Relaxed crystal structures

LaTaO4 (C2/c), relaxed in PBE:
{"group": "I2/a", "cell": {"a": 5.642, "b": 11.592, "c": 5.197, "beta": 95.38}, "sites": [["La", "4e", 0.25, 0.118, 0], ["Ta", "4e", 0.25, 0.6519, 0], ["O", "8f", 0.0167, 0.7179, 0.211], ["O", "8f", 0.8986, 0.4528, 0.2376]]}

LiTaO3 (R-3), relaxed in PBE:
{"group": "R-3", "cell": {"a": 5.254, "c": 14.491}, "sites": [["Li", "6c", 0, 0, 0.3591], ["Ta", "6c", 0, 0, 0.1484], ["O", "18f", 0.3181, 0.0313, 0.2435]]}

SrTa2O6 (P-3), relaxed in PBE:
{"group": "P-3", "cell": {"a": 5.349, "c": 5.378}, "sites": [["Sr", "1a", 0, 0, 0], ["Ta", "2d", "1/3", "2/3", 0.512], ["O", "6g", 0.3801, -0.0014, 0.2946]]}

BaTa2O6 (P-31m), relaxed in PBE:
{"group": "P-31m", "cell": {"a": 5.386, "c": 5.733}, "sites": [["Ba", "1a", 0, 0, 0], ["Ta", "2d", "1/3", "2/3", 0.5], ["O", "6k", 0.3932, 0, 0.3039]]}

LuTaO4 (P2/c), relaxed in PBE:
{"group": "P2/c", "cell": {"a": 5.033, "b": 5.776, "c": 5.262, "beta": 93.46}, "sites": [["Lu", "2e", 0, 0.8021, 0.25], ["Ta", "2f", 0.5, 0.3211, 0.25], ["O", "4g", 0.2853, 0.4052, 0.5444], ["O", "4g", 0.2422, 0.1129, 0.1045]]}
